Relaxed structures from a DFT study of the 180° domain wall on (010) in polar orthorhombic (Pca21) Hf0.944Ti0.056O2

They can include metastable forms and reference structures, such as a clean host or a free molecule. Learned potentials proposed many of the starting structures, and made any amorphous part.

The alloy with the wall at one place (Hf68O144Ti4), relaxed in r2SCAN+rVV10:
216
Lattice="5.031 5.2224 0.0023 -5.031 5.2224 0.0014 0.0036 0.0161 45.1786" pbc="T T T"
O -1.254 1.546 0.006
O 1.274 3.754 0.038
O -1.246 4.067 0.02
O 3.784 4.087 0.005
O 1.254 6.287 0.003
O -1.263 6.78 0.01
O -3.767 6.299 0.077
Hf 0.064 2.531 1.227
Hf -2.415 5.289 1.232
Hf 2.579 5.297 1.222
Hf 0.059 7.763 1.232
O -0.701 5.941 2.208
O 4.298 5.961 2.238
O 1.768 7.09 2.24
O 1.81 1.919 2.375
O -0.875 3.397 2.788
O -3.403 4.441 2.776
O 1.708 4.439 2.835
O -0.908 8.575 2.832
Ti 2.481 2.784 3.834
Hf -2.565 2.769 3.873
Hf -0.02 5.063 3.861
Hf -0.062 10.293 3.89
O -1.31 1.421 4.848
O -1.353 6.692 4.795
O -3.833 6.408 4.871
O 1.198 6.419 4.859
O 1.267 3.764 5.16
O -1.272 4.035 5.219
O 3.736 4.021 5.228
O 1.228 9.041 5.22
Hf -0.02 2.451 6.189
Hf -2.56 5.408 6.185
Hf 2.477 5.384 6.2
Hf -0.071 7.686 6.182
O 1.766 1.916 7.213
O -0.743 5.932 7.163
O 4.283 5.924 7.193
O 1.765 7.151 7.179
O -0.74 3.313 7.892
O -3.255 4.549 7.897
O 1.753 4.53 7.883
O -0.748 8.542 7.898
Hf -2.567 2.781 8.863
Hf 2.47 2.791 8.886
Hf -0.057 5.067 8.867
Hf -0.035 10.291 8.885
O -1.299 1.407 9.848
O 1.213 6.443 9.841
O -1.304 6.627 9.843
O -3.809 6.45 9.911
O -1.305 4.011 10.246
O 3.731 4.017 10.244
O 1.214 9.05 10.246
O 1.214 3.836 10.257
Hf -0.055 2.46 11.217
Hf -2.55 5.384 11.231
Hf 2.465 5.394 11.213
Hf -0.057 7.675 11.216
O -0.709 5.888 12.16
O 4.298 5.919 12.185
O 1.757 7.134 12.2
O 1.82 1.962 12.305
O -0.787 3.308 12.891
O -3.308 4.526 12.89
O 1.804 4.506 12.925
O -0.822 8.502 12.917
Ti 2.465 2.812 13.839
Hf -2.595 2.788 13.889
Hf -0.053 5.043 13.871
Hf -0.094 10.277 13.897
O 1.159 1.214 14.844
O 1.158 6.439 14.846
O 3.68 6.617 14.838
O -1.391 6.663 14.785
O 1.224 3.78 15.179
O -1.316 4.021 15.241
O 3.689 4 15.238
O 1.181 9.054 15.246
Hf -0.062 2.445 16.182
Hf -2.608 5.415 16.178
Hf 2.431 5.384 16.195
Hf -0.115 7.674 16.18
O 1.733 1.92 17.199
O -0.783 5.925 17.162
O 4.249 5.916 17.182
O 1.728 7.144 17.181
O -0.767 3.303 17.894
O -3.284 4.545 17.896
O 1.729 4.53 17.885
O -0.776 8.528 17.902
Hf -2.593 2.781 18.858
Hf 2.437 2.779 18.883
Hf -0.085 5.064 18.866
Hf -0.071 10.288 18.876
O -1.337 1.407 19.861
O -3.851 6.438 19.878
O 1.176 6.439 19.861
O -1.339 6.625 19.866
O 1.182 3.821 20.239
O -1.33 4.029 20.242
O 3.701 4.026 20.244
O 1.188 9.04 20.247
Hf -0.096 2.468 21.222
Hf -2.608 5.374 21.228
Hf 2.425 5.386 21.213
Hf -0.087 7.687 21.219
O 1.631 1.854 22.292
O -0.879 5.987 22.28
O 4.156 5.981 22.277
O 1.642 7.086 22.282
O -0.809 3.335 22.88
O -3.315 4.506 22.901
O 1.719 4.499 22.864
O -0.785 8.562 22.887
Hf -2.541 2.717 23.908
Hf 2.514 2.72 23.882
Hf 0 5.132 23.882
Hf -0.009 10.375 23.896
O -1.344 1.48 25.107
O 1.184 3.691 25.104
O -1.338 4.173 25.11
O 3.7 4.176 25.113
O -3.865 6.379 25.136
O 1.176 6.383 25.089
O -1.346 6.69 25.109
O 1.173 8.924 25.178
Hf -0.14 2.699 26.322
Hf -2.658 5.154 26.329
Hf 2.376 5.161 26.334
Hf -0.178 7.905 26.329
O 3.14 3.337 27.306
O -1.86 3.359 27.336
O 0.672 4.484 27.346
O 0.629 9.761 27.477
O 0.732 1.835 27.93
O -1.714 6.019 27.885
O 3.346 5.971 27.934
O 0.812 7.059 27.875
Ti -0.045 0.18 28.933
Hf -0.028 5.389 28.975
Hf -2.574 7.684 28.961
Hf 2.5 7.688 28.989
O 3.791 4.09 29.892
O 1.24 3.816 29.962
O -1.285 4.042 29.951
O 1.242 9.026 29.972
O -1.3 1.42 30.332
O -3.861 6.384 30.256
O 1.209 6.436 30.316
O -1.323 6.653 30.318
Hf -0.037 2.783 31.302
Hf -2.577 5.073 31.288
Hf 2.509 5.083 31.285
Hf -0.033 8.026 31.285
O -1.836 3.33 32.302
O 3.18 3.325 32.258
O 0.674 4.546 32.289
O 0.664 9.762 32.305
O 0.684 1.925 32.98
O -1.857 5.928 32.996
O 3.189 5.934 33.002
O 0.665 7.157 32.989
Hf -0.026 0.184 33.985
Hf -0.04 5.402 33.968
Hf -2.536 7.691 33.97
Hf 2.477 7.683 33.979
O 1.22 3.839 34.949
O 3.738 4.026 34.941
O -1.301 4.027 35.008
O 1.226 9.066 34.957
O -3.801 6.467 35.346
O 1.22 6.452 35.338
O -1.293 6.648 35.344
O -1.294 1.423 35.36
Hf -0.025 2.796 36.319
Hf -2.555 5.092 36.334
Hf 2.485 5.083 36.312
Hf -0.018 8.017 36.319
O 3.208 3.348 37.309
O -4.392 4.584 37.265
O 0.666 4.552 37.292
O -1.883 3.302 37.421
O 0.714 1.944 37.986
O -1.797 5.955 37.988
O 3.154 5.97 38.018
O 0.754 7.192 38.011
Ti 2.475 7.663 38.94
Hf -0.034 0.212 38.964
Hf 0.007 5.413 38.997
Hf -2.522 7.698 38.989
O 1.322 9.019 39.903
O 1.272 3.84 39.966
O -1.224 4.074 39.992
O 3.796 4.062 39.969
O -1.315 1.511 40.261
O -3.808 6.432 40.339
O 1.252 6.448 40.33
O -1.27 6.68 40.335
Hf -0.008 2.792 41.306
Hf -2.495 5.088 41.296
Hf 2.533 5.112 41.311
Hf 0.046 8.017 41.287
O -4.225 4.489 42.344
O -1.699 3.413 42.389
O 0.826 4.482 42.381
O -1.695 8.624 42.364
O 3.281 5.99 42.936
O 0.737 7.126 42.941
O 0.73 1.916 42.976
O -1.797 5.977 42.961
Hf -0.037 0.127 43.98
Hf 2.453 2.565 43.96
Hf -0.075 5.35 43.961
Hf 2.445 7.766 43.975
O 1.263 9.001 45.165

The alloy with the wall at one place (Hf68O144Ti4), relaxed in r2SCAN+rVV10:
216
Lattice="5.031 5.2224 -0.0023 -5.031 5.2224 -0.0015 -0.0041 -0.0161 45.1783" pbc="T T T"
O 1.307 3.773 0.01
O 3.825 4.085 0.035
O -3.741 6.287 0.011
O 1.296 6.29 0.01
O -1.225 6.772 0.004
O 1.304 8.984 0.007
O -1.215 1.54 0.077
Hf 0.138 2.558 1.229
Hf -2.417 5.302 1.233
Hf 2.616 5.309 1.228
Hf 0.099 7.763 1.223
O -0.713 5.978 2.246
O -3.181 7.125 2.205
O 1.819 7.103 2.236
O -0.67 0.702 2.376
O -0.853 3.403 2.776
O 1.673 4.443 2.784
O -3.387 4.491 2.833
O -0.773 8.627 2.829
Ti 0.005 10.282 3.829
Hf -2.541 2.774 3.887
Hf 2.533 2.778 3.861
Hf -0.012 5.073 3.875
O -3.831 6.373 4.791
O -1.282 1.437 4.87
O 1.244 6.421 4.851
O -1.28 6.646 4.862
O 1.283 3.809 5.219
O -1.249 4.027 5.217
O 3.821 4.078 5.156
O 1.261 9.042 5.231
Hf -0.006 2.436 6.184
Hf -2.549 5.38 6.185
Hf 2.537 5.39 6.187
Hf -0.003 7.68 6.202
O 1.812 1.916 7.158
O -0.714 5.916 7.189
O 4.328 5.923 7.2
O 1.797 7.133 7.202
O -0.704 3.305 7.889
O -3.228 4.529 7.9
O 1.818 4.535 7.897
O -0.722 8.537 7.879
Hf -2.516 2.78 8.876
Hf 2.497 2.772 8.868
Hf 0.001 5.061 8.868
Hf -0.013 10.278 8.881
O -3.778 6.437 9.84
O -1.259 6.623 9.849
O -1.266 1.396 9.854
O 1.261 6.436 9.909
O 1.254 3.815 10.244
O -1.259 4.01 10.238
O 3.762 3.996 10.245
O 1.256 9.04 10.257
Hf -0.021 2.446 11.218
Hf -2.524 5.38 11.212
Hf 2.516 5.372 11.233
Hf -0.014 7.667 11.218
O 1.784 1.892 12.209
O -0.705 5.911 12.192
O 4.353 5.879 12.163
O 1.844 7.161 12.321
O -0.792 3.271 12.911
O -3.192 4.493 12.915
O 1.759 4.508 12.888
O -0.753 8.519 12.885
Ti -2.513 2.8 13.838
Hf 2.484 2.765 13.887
Hf -0.045 5.05 13.897
Hf -0.004 10.251 13.859
O -1.36 1.444 14.801
O -3.835 6.401 14.868
O 1.185 6.389 14.892
O -1.311 6.623 14.866
O 1.232 3.783 15.235
O -1.29 4.016 15.231
O 3.77 4.031 15.238
O 1.277 8.952 15.159
Hf -0.084 2.446 16.187
Hf -2.572 5.35 16.211
Hf 2.456 5.375 16.196
Hf -0.03 7.671 16.206
O 4.186 5.974 17.242
O 1.656 1.839 17.263
O -0.865 5.981 17.281
O 1.661 7.05 17.29
O -0.775 3.337 17.842
O -3.319 4.473 17.834
O 1.759 4.486 17.862
O -0.768 8.546 17.875
Hf -2.483 2.697 18.873
Hf 2.54 2.676 18.861
Hf 0.037 5.112 18.861
Hf -0.001 10.336 18.876
O -1.307 1.447 20.064
O 1.217 3.651 20.09
O -1.3 4.144 20.082
O -3.831 6.345 20.082
O 1.199 6.364 20.098
O -1.322 6.677 20.119
O 1.208 8.885 20.083
O 3.721 4.132 20.154
Hf -0.106 2.669 21.312
Hf -2.626 5.134 21.301
Hf 2.368 5.142 21.311
Hf -0.11 7.901 21.306
O -1.815 3.342 22.32
O 0.654 4.49 22.287
O 0.686 9.693 22.312
O 3.175 3.29 22.454
O 0.861 1.857 22.91
O -1.756 5.992 22.914
O 3.357 5.99 22.853
O 0.828 7.034 22.866
Hf -0.027 5.368 23.94
Ti -2.528 7.646 23.911
Hf 2.518 7.661 23.95
Hf 0.015 0.138 23.965
O 1.306 3.739 24.874
O -1.245 4.011 24.938
O 3.786 4.022 24.948
O 1.262 9.01 24.924
O -1.315 6.666 25.239
O -1.276 1.389 25.297
O -3.784 6.41 25.305
O 1.225 6.397 25.298
Hf 0.024 2.745 26.26
Hf -2.525 5.046 26.279
Hf 2.513 5.023 26.264
Hf -0.028 7.98 26.268
O 0.694 4.499 27.242
O -1.814 3.28 27.257
O -4.332 4.507 27.269
O -1.815 8.513 27.29
O 0.699 1.889 27.975
O -1.802 5.901 27.962
O 3.206 5.882 27.973
O 0.691 7.118 27.97
Hf 0.008 5.364 28.945
Hf 2.519 7.65 28.939
Hf -0.013 0.14 28.96
Hf -2.519 7.639 28.962
O 1.255 3.804 29.921
O -1.262 3.988 29.919
O 1.25 9.024 29.924
O 3.76 3.98 29.988
O -1.263 1.38 30.322
O -3.78 6.414 30.321
O 1.256 6.42 30.324
O -1.263 6.594 30.335
Hf 0.008 2.756 31.294
Hf -2.514 5.037 31.291
Hf 2.501 5.047 31.309
Hf 0.006 7.971 31.295
O 0.659 4.542 32.238
O -1.806 3.296 32.278
O -4.348 4.511 32.261
O -1.87 8.468 32.382
O 0.773 1.928 32.994
O -1.854 5.924 33.003
O 3.258 5.905 32.966
O 0.738 7.122 32.969
Hf 0.003 5.388 33.949
Ti -2.514 7.618 33.916
Hf 0.044 0.153 33.971
Hf 2.546 7.643 33.965
O 1.341 3.768 34.863
O -1.208 3.992 34.924
O 3.822 3.995 34.922
O 1.301 9.036 34.912
O -1.231 1.377 35.321
O -3.739 6.43 35.314
O 1.266 6.409 35.318
O -1.274 6.651 35.257
Hf 0.065 2.756 36.258
Hf -2.481 5.047 36.273
Hf 2.558 5.016 36.256
Hf 0.012 7.986 36.261
O 0.733 4.506 37.241
O -1.777 3.287 37.259
O -4.298 4.514 37.259
O -1.782 8.511 37.276
O 0.726 1.902 37.979
O -1.778 5.901 37.963
O 3.234 5.886 37.972
O 0.718 7.128 37.972
Hf 0.035 5.367 38.944
Hf 2.543 7.649 38.934
Hf 0.022 0.143 38.95
Hf -2.487 7.652 38.96
O 1.29 3.806 39.944
O -1.225 3.992 39.94
O 1.287 9.023 39.938
O 3.802 3.993 39.955
O -1.237 1.39 40.323
O -3.751 6.405 40.321
O 1.281 6.402 40.32
O -1.232 6.609 40.317
Hf 0.038 2.744 41.297
Hf -2.474 5.045 41.291
Hf 2.558 5.057 41.306
Hf 0.047 7.963 41.3
O -1.692 3.345 42.36
O 0.83 4.444 42.358
O -4.206 4.45 42.353
O -1.681 8.576 42.369
O -1.769 5.932 42.943
O 0.735 1.869 42.964
O 3.265 5.924 42.977
O 0.76 7.096 42.959
Hf -0.041 0.056 43.971
Hf -0.05 5.299 43.961
Hf -2.563 7.711 43.959
Hf 2.492 7.713 43.984
O -1.22 4.065 45.168

The alloy with the wall at one place (Hf68O144Ti4), relaxed in r2SCAN+rVV10:
216
Lattice="5.031 5.2224 0 -5.031 5.2224 0 -0.0077 -0.0324 45.1783" pbc="T T T"
O -1.189 4.118 0.001
O 3.853 4.123 0.047
O -3.717 6.322 0.016
O 1.321 6.326 0.014
O -1.182 1.579 0.059
Hf 0.159 2.609 1.218
Hf -2.376 5.358 1.229
Hf 2.659 5.366 1.225
Hf 0.123 7.817 1.21
O 1.89 1.979 2.191
O -0.682 6.05 2.242
O 1.858 7.179 2.222
O -0.635 0.775 2.368
O -0.81 3.477 2.769
O 1.712 4.519 2.78
O -3.351 4.566 2.825
O -0.731 8.7 2.822
Hf 2.571 2.852 3.845
Ti 0.045 10.356 3.827
Hf -2.501 2.849 3.873
Hf 0.029 5.149 3.87
O -3.789 6.454 4.78
O 1.286 6.501 4.841
O -1.239 1.52 4.86
O -1.237 6.728 4.852
O 3.863 4.16 5.143
O -3.729 3.902 5.22
O 1.327 3.89 5.208
O -1.209 4.109 5.207
Hf 0.037 2.523 6.175
Hf -2.506 5.467 6.171
Hf 2.583 5.475 6.174
Hf 0.04 7.766 6.19
O -0.661 0.79 7.19
O 1.855 2.003 7.15
O -0.677 6.01 7.183
O 1.836 7.217 7.195
O -0.654 3.401 7.873
O -3.185 4.618 7.881
O 1.866 4.624 7.881
O -0.672 8.632 7.865
Hf -2.463 2.877 8.856
Hf 2.556 2.865 8.854
Hf 0.06 5.164 8.854
Hf 0.042 10.378 8.871
O -1.213 1.502 9.833
O -3.719 6.527 9.84
O 1.316 6.525 9.914
O -1.199 6.733 9.854
O -3.713 3.908 10.244
O 1.316 3.903 10.229
O -1.204 4.132 10.208
O 3.82 4.11 10.222
Hf 0.023 2.552 11.181
Hf -2.473 5.473 11.217
Hf 2.568 5.461 11.241
Hf 0.046 7.776 11.207
O -0.686 0.819 12.183
O 1.743 1.969 12.247
O -0.735 6.097 12.266
O 1.814 7.234 12.37
O -0.768 3.46 12.81
O -0.725 8.683 12.822
O 1.801 4.634 12.887
O -3.184 4.652 12.897
Hf 2.635 2.802 13.822
Ti -2.345 2.906 13.763
Hf -4.99 5.175 13.862
Hf 0.044 5.192 13.919
O -1.385 1.6 14.801
O 1.202 3.593 15.047
O -1.351 6.713 14.996
O 1.276 8.786 14.989
O -1.267 4.174 15.112
O 3.771 4.198 15.134
O -3.948 6.272 15.255
O 1.081 6.226 15.351
Hf -0.168 2.595 16.246
Hf -2.685 5.018 16.319
Hf -0.067 7.832 16.266
Hf 2.31 4.966 16.376
O -1.899 3.187 17.28
O -1.852 8.409 17.316
O 0.668 9.558 17.332
O 0.644 4.297 17.381
O 0.692 1.723 17.915
O -1.806 5.837 17.93
O 3.246 5.865 17.899
O 0.689 6.955 17.953
Hf -2.607 7.564 18.948
Hf -0.075 5.266 18.986
Hf 4.96 5.261 18.968
Hf 2.44 7.581 18.959
O -1.352 3.913 19.946
O 1.176 3.693 19.972
O 3.675 3.915 20
O 1.168 8.921 19.96
O -3.864 6.312 20.324
O 1.178 6.326 20.343
O -1.352 6.525 20.341
O 3.687 6.523 20.314
Hf -0.075 2.663 21.317
Hf -2.597 4.964 21.318
Hf 2.425 4.963 21.332
Hf -0.082 7.887 21.315
O -1.88 3.222 22.298
O 0.584 4.46 22.263
O 0.607 9.656 22.281
O -1.935 8.397 22.408
O 0.715 1.85 23.007
O 3.197 5.837 22.98
O -1.917 5.854 23.02
O 0.672 7.049 22.984
Ti -2.578 7.548 23.941
Hf -0.021 0.084 23.988
Hf -0.06 5.319 23.966
Hf 2.479 7.573 23.985
O 1.28 3.702 24.88
O -1.272 3.926 24.937
O 3.757 3.929 24.941
O 1.239 8.972 24.93
O 1.204 6.346 25.336
O -3.8 6.368 25.33
O 3.739 6.533 25.337
O -1.336 6.587 25.276
Hf 0.003 2.695 26.27
Hf -2.542 4.985 26.29
Hf 2.497 4.956 26.274
Hf -0.048 7.927 26.276
O 0.666 4.451 27.249
O -1.842 3.224 27.262
O -1.84 8.456 27.297
O 0.666 9.685 27.268
O 0.672 1.846 27.991
O -1.833 5.843 27.981
O 3.173 5.824 27.995
O 0.661 7.078 27.99
Hf -0.031 0.097 28.968
Hf -0.008 5.321 28.955
Hf -2.537 7.59 28.976
Hf 2.5 7.6 28.954
O 1.243 3.765 29.928
O -1.276 3.942 29.924
O 1.237 8.986 29.931
O 3.745 3.935 29.994
O -1.276 1.337 30.332
O -3.794 6.374 30.332
O 1.243 6.381 30.336
O -1.275 6.551 30.346
Hf -0.004 2.719 31.298
Hf -2.525 4.999 31.298
Hf 2.492 5.008 31.318
Hf -0.005 7.935 31.3
O 0.648 4.509 32.242
O -1.816 3.263 32.282
O 0.672 9.701 32.264
O -1.878 8.436 32.389
O 0.766 1.9 32.999
O -1.863 5.892 33.01
O 3.249 5.874 32.975
O 0.732 7.095 32.975
Ti -2.518 7.588 33.924
Hf 0.043 0.129 33.974
Hf 0.003 5.363 33.952
Hf 2.543 7.616 33.974
O 1.343 3.748 34.864
O -1.208 3.969 34.925
O 3.823 3.973 34.925
O 1.303 9.016 34.916
O -1.228 1.356 35.325
O -3.737 6.411 35.318
O 1.267 6.389 35.323
O -1.272 6.629 35.259
Hf 0.068 2.74 36.258
Hf -2.477 5.03 36.276
Hf 2.562 5 36.259
Hf 0.015 7.969 36.26
O 0.736 4.493 37.239
O -1.772 3.274 37.258
O -4.295 4.502 37.257
O -1.776 8.498 37.277
O 0.735 1.894 37.978
O -1.771 5.89 37.963
O 3.241 5.874 37.975
O 0.726 7.12 37.973
Hf 0.034 0.137 38.948
Hf 0.048 5.361 38.941
Hf 2.554 7.642 38.938
Hf -2.476 7.644 38.962
O 1.304 3.805 39.94
O -1.212 3.989 39.937
O 1.302 9.023 39.936
O 3.815 3.99 39.952
O -1.222 1.389 40.321
O -3.737 6.403 40.32
O 1.295 6.4 40.318
O -1.216 6.607 40.315
Hf 0.054 2.747 41.289
Hf -2.457 5.049 41.291
Hf 2.576 5.061 41.307
Hf 0.063 7.966 41.293
O -4.19 4.455 42.348
O -1.671 3.35 42.353
O 0.846 4.448 42.353
O -1.661 8.581 42.364
O -1.75 5.935 42.943
O 0.785 7.101 42.949
O 0.76 1.873 42.955
O 3.284 5.928 42.979
Hf -0.007 0.078 43.968
Hf -0.016 5.32 43.96
Hf -2.549 7.73 43.951
Hf 2.508 7.734 43.977
O 1.321 3.778 45.161
O -1.201 6.779 45.166
O 1.318 8.989 45.157

The alloy with the wall at one place (Hf68O144Ti4), relaxed in r2SCAN+rVV10:
216
Lattice="5.031 5.2224 0 -5.031 5.2224 0 -0.0077 -0.0324 45.1783" pbc="T T T"
O 1.261 3.758 0.002
O -1.257 4.065 0.024
O -3.786 6.27 0.036
O 1.252 6.274 0.034
O -1.262 6.759 0.006
O 1.258 8.97 -0.004
O -1.25 1.527 0.076
O 3.786 4.071 0.07
Hf 0.092 2.556 1.237
Hf -2.44 5.31 1.248
Hf 2.593 5.316 1.244
Hf 0.056 7.766 1.228
O 1.829 1.934 2.208
O 1.798 7.134 2.239
O -0.742 5.998 2.26
O -0.695 0.724 2.385
O -0.866 3.426 2.792
O -3.407 4.519 2.847
O 1.656 4.473 2.804
O -0.787 8.649 2.845
Ti -0.015 10.309 3.848
Hf -2.561 2.801 3.891
Hf 2.512 2.803 3.865
Hf -0.029 5.1 3.89
O -3.845 6.408 4.799
O -1.294 1.467 4.874
O 1.229 6.455 4.858
O -1.293 6.678 4.87
O 1.269 3.845 5.229
O -1.266 4.056 5.228
O 3.805 4.109 5.165
O 1.245 9.08 5.241
Hf -0.018 2.472 6.191
Hf -2.559 5.42 6.189
Hf 2.528 5.43 6.191
Hf -0.013 7.717 6.209
O -0.708 0.74 7.206
O 1.808 1.959 7.162
O -0.718 5.956 7.194
O 1.796 7.179 7.205
O -0.7 3.35 7.897
O -3.227 4.575 7.907
O 1.818 4.582 7.903
O -0.719 8.583 7.888
Hf -2.514 2.83 8.878
Hf 2.498 2.821 8.87
Hf 0.004 5.11 8.874
Hf -0.008 10.329 8.89
O -3.772 6.492 9.843
O -1.253 6.675 9.849
O -1.257 1.449 9.854
O 1.267 6.494 9.905
O 1.261 3.874 10.25
O 3.768 4.047 10.249
O -1.254 4.061 10.243
O 1.263 9.1 10.266
Hf -0.01 2.503 11.221
Hf -2.512 5.441 11.212
Hf 2.529 5.435 11.228
Hf -0.005 7.725 11.219
O -0.652 0.711 12.158
O 1.814 1.962 12.201
O -0.676 5.965 12.182
O 1.88 7.236 12.302
O -0.761 3.334 12.919
O -3.163 4.559 12.927
O 1.784 4.579 12.891
O -0.72 8.583 12.894
Ti -2.507 2.866 13.838
Hf 2.5 2.846 13.886
Hf -0.028 5.112 13.895
Hf 0.013 10.324 13.871
O 1.227 1.279 14.846
O -1.32 1.501 14.781
O 1.23 6.503 14.835
O -1.282 6.679 14.833
O 1.25 3.895 15.244
O -1.275 4.061 15.238
O 3.782 4.084 15.238
O 1.293 9.07 15.18
Hf -0.045 2.517 16.178
Hf -2.526 5.451 16.189
Hf 2.497 5.485 16.173
Hf 0.01 7.735 16.179
O -0.708 0.77 17.16
O 1.797 1.985 17.189
O -0.702 5.986 17.17
O 1.815 7.22 17.186
O -0.69 3.38 17.895
O -3.215 4.609 17.888
O 1.824 4.619 17.887
O -0.681 8.607 17.887
Hf 2.524 2.866 18.848
Hf -2.511 2.856 18.877
Hf 0.007 5.141 18.866
Hf 0.012 10.371 18.866
O -1.254 6.71 19.828
O -1.239 1.491 19.854
O -3.757 6.514 19.913
O 1.271 6.518 19.852
O -3.76 3.9 20.237
O 1.279 3.898 20.245
O -1.25 4.101 20.232
O 3.786 4.117 20.217
Hf 0.01 2.542 21.208
Hf -2.503 5.455 21.244
Hf 2.517 5.46 21.223
Hf -0.02 7.76 21.182
O -0.726 6.033 22.187
O 1.705 7.183 22.25
O -0.77 0.863 22.266
O 1.778 2.005 22.369
O -0.757 3.451 22.824
O -0.805 8.672 22.817
O -3.264 4.627 22.892
O 1.81 4.644 22.905
Hf -2.43 2.795 23.822
Ti 2.651 2.892 23.768
Hf 0.005 5.166 23.866
Hf 0.005 10.401 23.922
O -1.423 6.811 24.807
O -1.385 1.476 24.989
O 1.242 3.548 24.995
O 1.165 8.801 25.049
O -1.295 4.187 25.135
O 3.726 4.16 25.122
O 1.044 6.257 25.265
O -3.987 6.209 25.356
Hf -0.105 2.59 26.266
Hf 2.308 5.003 26.323
Hf -0.2 7.806 26.254
Hf -2.756 4.949 26.381
O -1.899 3.156 27.294
O 0.63 4.314 27.335
O -1.926 8.404 27.305
O 0.609 9.506 27.388
O 3.184 5.814 27.94
O -1.814 5.852 27.898
O 0.659 6.935 27.921
O 0.652 1.712 27.958
Hf -0.092 5.25 28.965
Hf 4.913 5.247 28.998
Hf -2.633 7.556 28.964
Hf 2.402 7.556 28.952
O -1.381 3.903 29.94
O 1.144 3.684 29.962
O 3.641 3.892 30.014
O 1.138 8.899 29.977
O -3.89 6.301 30.341
O 1.142 6.305 30.335
O -1.378 6.506 30.33
O 3.652 6.512 30.332
Hf -0.103 2.653 31.318
Hf -2.622 4.943 31.318
Hf 2.391 4.954 31.34
Hf -0.111 7.866 31.322
O -1.901 3.209 32.305
O 0.557 4.445 32.265
O 0.581 9.637 32.289
O -1.965 8.381 32.413
O 0.685 1.838 33.012
O -1.938 5.84 33.018
O 3.169 5.82 32.987
O 0.654 7.029 32.985
Ti -2.607 7.532 33.943
Hf -0.045 0.069 33.992
Hf -0.085 5.303 33.971
Hf 2.456 7.559 33.991
O 1.257 3.687 34.884
O -1.294 3.913 34.946
O 3.736 3.917 34.947
O 1.217 8.955 34.936
O 1.179 6.33 35.339
O -3.824 6.351 35.335
O 3.716 6.523 35.342
O -1.359 6.574 35.275
Hf -0.017 2.681 36.277
Hf 2.477 4.944 36.279
Hf -2.562 4.973 36.295
Hf -0.071 7.911 36.279
O -1.854 3.217 37.279
O 0.653 4.434 37.258
O -1.86 8.442 37.296
O 0.653 9.665 37.277
O 0.655 1.836 37.997
O -1.851 5.833 37.981
O 3.16 5.817 37.994
O 0.646 7.062 37.991
Hf -0.046 0.08 38.967
Hf -0.032 5.304 38.96
Hf -2.556 7.587 38.981
Hf 2.474 7.585 38.957
O 1.226 3.748 39.959
O -1.29 3.933 39.956
O 3.737 3.933 39.971
O 1.224 8.966 39.955
O -1.3 1.333 40.34
O -3.815 6.346 40.339
O 1.216 6.343 40.337
O -1.294 6.552 40.334
Hf -0.022 2.691 41.308
Hf -2.533 4.993 41.311
Hf 2.5 5.006 41.326
Hf -0.014 7.909 41.311
O -1.745 3.294 42.373
O -4.265 4.398 42.366
O 0.771 4.391 42.373
O -1.735 8.525 42.383
O 0.688 1.817 42.973
O -1.822 5.878 42.963
O 3.212 5.871 42.998
O 0.713 7.045 42.967
Hf 4.954 5.246 43.988
Hf -0.085 5.267 43.979
Hf -2.621 7.675 43.97
Hf 2.437 7.679 43.996
